Relaxed structures from a DFT study of atomic Si adsorbed on Ru(10-15)

They can include metastable forms and reference structures, such as a clean host or a free molecule. Learned potentials proposed many of the starting structures, and made any amorphous part.

A slab (Ru80Si), relaxed in rev-vdW-DF2 with the first 40 atoms held:
81
Lattice="12.5651 0 0 -1.1695 10.7792 0 0 0 20" pbc="T T F"
Ru 6.883 0.747 6
Ru 6.591 3.442 6
Ru 6.299 6.136 6
Ru 6.006 8.831 6
Ru 0.308 0.034 6.134
Ru 0.016 2.728 6.134
Ru -0.276 5.423 6.134
Ru -0.569 8.118 6.134
Ru 4.544 1.856 6.803
Ru 4.252 4.551 6.803
Ru 3.96 7.246 6.803
Ru 3.667 9.941 6.803
Ru 10.535 1.143 6.937
Ru 10.242 3.838 6.937
Ru 9.95 6.533 6.937
Ru 9.657 9.227 6.937
Ru 2.498 0.271 7.607
Ru 2.205 2.966 7.607
Ru 1.913 5.661 7.607
Ru 1.621 8.355 7.607
Ru 8.196 2.252 7.741
Ru 7.903 4.947 7.741
Ru 7.611 7.642 7.741
Ru 7.318 10.337 7.741
Ru 0.159 1.381 8.411
Ru -0.134 4.075 8.411
Ru -0.426 6.77 8.411
Ru -0.718 9.465 8.411
Ru 6.149 0.667 8.544
Ru 5.857 3.362 8.544
Ru 5.564 6.057 8.544
Ru 5.272 8.752 8.544
Ru 10.385 2.49 9.214
Ru 10.092 5.185 9.214
Ru 9.8 7.88 9.214
Ru 9.508 10.574 9.214
Ru 3.81 1.777 9.348
Ru 3.518 4.471 9.348
Ru 3.225 7.166 9.348
Ru 2.933 9.861 9.348
Ru 8.334 0.904 10.009
Ru 8.032 3.611 9.996
Ru 7.762 6.295 10.007
Ru 7.45 8.975 9.996
Ru 1.767 0.191 10.124
Ru 1.474 2.886 10.122
Ru 1.182 5.583 10.112
Ru 0.892 8.274 10.112
Ru 6.01 2.01 10.807
Ru 5.705 4.715 10.802
Ru 5.414 7.399 10.804
Ru 5.132 10.108 10.807
Ru 11.683 3.987 10.944
Ru 11.383 6.688 10.937
Ru 11.096 9.39 10.944
Ru 11.973 1.299 10.953
Ru 3.929 0.429 11.648
Ru 3.34 5.816 11.647
Ru 9.635 2.465 11.689
Ru 3.635 3.116 11.655
Ru 9.333 5.106 11.734
Ru 9.041 7.794 11.734
Ru 3.051 8.512 11.652
Ru 8.77 10.437 11.69
Ru 1.564 1.534 12.344
Ru 1.298 4.236 12.327
Ru 0.985 6.924 12.323
Ru 0.714 9.609 12.328
Ru 7.243 3.533 12.475
Ru 6.973 6.211 12.473
Ru 6.661 8.885 12.475
Ru 7.579 0.824 12.572
Ru 11.867 2.651 13.123
Ru 11.6 5.356 13.088
Ru 11.308 8.036 13.089
Ru 10.99 10.735 13.123
Ru 5.321 1.945 13.237
Ru 5.018 4.637 13.234
Ru 4.728 7.328 13.236
Ru 4.443 10.022 13.236
Si 9.95 1.079 13.648

A slab (Ru80Si), relaxed in rev-vdW-DF2 with the first 40 atoms held:
81
Lattice="12.5651 0 0 -1.1695 10.7792 0 0 0 20" pbc="T T F"
Ru 6.883 0.747 6
Ru 6.591 3.442 6
Ru 6.299 6.136 6
Ru 6.006 8.831 6
Ru 0.308 0.034 6.134
Ru 0.016 2.728 6.134
Ru -0.276 5.423 6.134
Ru -0.569 8.118 6.134
Ru 4.544 1.856 6.803
Ru 4.252 4.551 6.803
Ru 3.96 7.246 6.803
Ru 3.667 9.941 6.803
Ru 10.535 1.143 6.937
Ru 10.242 3.838 6.937
Ru 9.95 6.533 6.937
Ru 9.657 9.227 6.937
Ru 2.498 0.271 7.607
Ru 2.205 2.966 7.607
Ru 1.913 5.661 7.607
Ru 1.621 8.355 7.607
Ru 8.196 2.252 7.741
Ru 7.903 4.947 7.741
Ru 7.611 7.642 7.741
Ru 7.318 10.337 7.741
Ru 0.159 1.381 8.411
Ru -0.134 4.075 8.411
Ru -0.426 6.77 8.411
Ru -0.718 9.465 8.411
Ru 6.149 0.667 8.544
Ru 5.857 3.362 8.544
Ru 5.564 6.057 8.544
Ru 5.272 8.752 8.544
Ru 10.385 2.49 9.214
Ru 10.092 5.185 9.214
Ru 9.8 7.88 9.214
Ru 9.508 10.574 9.214
Ru 3.81 1.777 9.348
Ru 3.518 4.471 9.348
Ru 3.225 7.166 9.348
Ru 2.933 9.861 9.348
Ru 8.346 0.905 10.011
Ru 8.059 3.603 10.008
Ru 7.757 6.294 10.024
Ru 7.474 8.99 10.007
Ru 1.77 0.192 10.119
Ru 1.477 2.886 10.125
Ru 1.173 5.581 10.121
Ru 0.892 8.276 10.125
Ru 6.003 2.019 10.795
Ru 5.702 4.698 10.806
Ru 5.407 7.415 10.806
Ru 5.126 10.095 10.795
Ru 11.966 1.302 10.936
Ru 11.674 3.997 10.937
Ru 11.385 6.685 10.934
Ru 11.088 9.38 10.936
Ru 3.389 5.821 11.528
Ru 3.928 0.426 11.646
Ru 3.628 3.111 11.637
Ru 3.043 8.518 11.636
Ru 9.625 2.406 11.748
Ru 9.037 7.801 11.75
Ru 8.749 10.491 11.745
Ru 9.33 5.101 11.759
Ru 1.575 1.529 12.33
Ru 0.695 9.624 12.33
Ru 1.292 4.2 12.391
Ru 0.995 6.953 12.393
Ru 7.542 0.82 12.473
Ru 7.272 3.513 12.471
Ru 6.936 6.205 12.494
Ru 6.686 8.909 12.471
Ru 11.888 2.651 13.083
Ru 11.536 5.343 13.089
Ru 11.302 8.045 13.081
Ru 11.012 10.739 13.081
Ru 5.316 1.943 13.226
Ru 4.441 10.023 13.226
Ru 4.983 4.623 13.268
Ru 4.689 7.333 13.268
Si 2.716 5.745 13.804
